Relaxed structures: Au(111) on SrO-ended SrTiO3(001) (cubic perovskite structure)

The metal film is strained to fit the substrate, and the learned potential PET-MAD placed it. DFT then relaxed the substrate's upper half and the film's two nearest planes, with the rest of the film rigid.

The substrate's slab alone (54 O, 18 Sr and 18 Ti atoms), relaxed in r2SCAN+rVV10:
90
Lattice="3.8971 7.7941 0 -7.7941 7.7941 0 0 0 30.8766" pbc="T T F"
O -0.046 1.911 5.501
O -1.991 3.857 5.5
O 1.906 3.857 5.5
O -3.943 5.808 5.501
O -0.046 5.808 5.501
O -5.888 7.754 5.5
O -1.991 7.754 5.5
O 1.906 7.754 5.5
O -3.943 9.705 5.501
O -0.046 9.705 5.501
O -1.991 11.651 5.5
O -3.943 13.602 5.501
Ti -1.901 1.997 5.595
Ti -5.798 5.894 5.595
Ti -1.901 5.894 5.595
Ti 1.996 5.894 5.595
Ti -5.798 9.791 5.595
Ti -1.901 9.791 5.595
Sr -3.884 3.912 7.338
Sr 0.014 3.912 7.338
Sr -7.781 7.809 7.338
Sr -3.884 7.809 7.338
Sr 0.014 7.809 7.338
Sr -3.884 11.706 7.338
O -1.96 5.836 7.431
O 1.937 5.836 7.431
O -5.857 9.733 7.431
O -1.96 9.733 7.431
O 1.937 9.734 7.431
O -1.96 13.63 7.431
Ti -1.949 1.949 9.405
O 0 1.949 9.405
O -1.949 3.897 9.405
O 1.949 3.897 9.405
Ti -5.846 5.846 9.405
O -3.897 5.846 9.405
Ti -1.949 5.846 9.405
O 0 5.846 9.405
Ti 1.949 5.846 9.405
O -5.846 7.794 9.405
O -1.949 7.794 9.405
O 1.949 7.794 9.405
Ti -5.846 9.743 9.405
O -3.897 9.743 9.405
Ti -1.949 9.743 9.405
O 0 9.743 9.405
O -1.949 11.691 9.405
O -3.897 13.64 9.405
Sr -0.001 3.896 11.269
O -1.95 5.845 11.323
O 1.948 5.845 11.323
Sr -3.898 7.793 11.269
Sr -0.001 7.793 11.269
Sr 3.896 7.793 11.269
O -5.846 9.742 11.323
O -1.95 9.742 11.323
O 1.948 9.742 11.323
Sr -3.898 11.69 11.269
Sr -0.001 11.69 11.269
O -1.949 13.639 11.323
O -0.001 1.948 13.283
O -1.949 3.897 13.283
O 1.948 3.897 13.283
O -3.898 5.845 13.283
Ti -1.949 5.845 13.334
O -0.001 5.845 13.283
Ti 1.948 5.845 13.334
O -5.846 7.794 13.283
O -1.949 7.794 13.283
O 1.948 7.794 13.283
Ti -5.846 9.742 13.334
O -3.898 9.742 13.283
Ti -1.949 9.742 13.334
O -0.001 9.742 13.283
Ti 1.948 9.742 13.334
O -1.949 11.691 13.283
O -3.898 13.639 13.283
Ti -1.949 13.639 13.334
Sr -0.001 3.896 15.027
Sr -3.898 7.793 15.027
Sr -0.001 7.793 15.027
Sr 3.896 7.793 15.027
Sr -3.898 11.69 15.027
Sr -0.001 11.69 15.027
O -1.949 1.948 15.232
O -5.846 5.845 15.232
O -1.949 5.846 15.232
O 1.948 5.846 15.232
O -5.846 9.743 15.232
O -1.949 9.743 15.232

The strained film alone (48 Au atoms), relaxed in r2SCAN+rVV10:
48
Lattice="3.8971 7.7941 0 -7.7941 7.7941 0 0 0 30.8766" pbc="T T F"
Au 0.132 1.61 17.688
Au -1.492 4.208 17.688
Au 1.431 4.208 17.688
Au -6.038 6.806 17.688
Au -3.116 6.806 17.688
Au -0.193 6.806 17.688
Au 2.73 6.806 17.688
Au -4.739 9.404 17.688
Au -1.817 9.404 17.688
Au 1.106 9.404 17.688
Au -3.44 12.002 17.688
Au -0.518 12.002 17.688
Au -2.957 3.318 19.992
Au -0.034 3.318 19.992
Au -4.581 5.916 19.992
Au -1.658 5.916 19.992
Au 1.265 5.916 19.992
Au -6.205 8.514 19.992
Au -3.282 8.514 19.992
Au -0.359 8.514 19.992
Au 2.564 8.514 19.992
Au -4.906 11.112 19.992
Au -1.983 11.112 19.992
Au -3.607 13.71 19.992
Au -1.485 2.427 22.272
Au -3.109 5.025 22.272
Au -0.186 5.025 22.272
Au -4.733 7.623 22.272
Au -1.81 7.623 22.272
Au 1.113 7.623 22.272
Au -6.357 10.221 22.272
Au -3.434 10.221 22.272
Au -0.511 10.221 22.272
Au -5.058 12.819 22.272
Au -2.135 12.819 22.272
Au -3.759 15.417 22.272
Au 0.03 1.561 24.64
Au -1.594 4.159 24.64
Au 1.329 4.159 24.64
Au -6.14 6.757 24.64
Au -3.217 6.757 24.64
Au -0.295 6.757 24.64
Au 2.628 6.757 24.64
Au -4.841 9.355 24.64
Au -1.918 9.355 24.64
Au 1.004 9.355 24.64
Au -3.542 11.953 24.64
Au -0.619 11.953 24.64
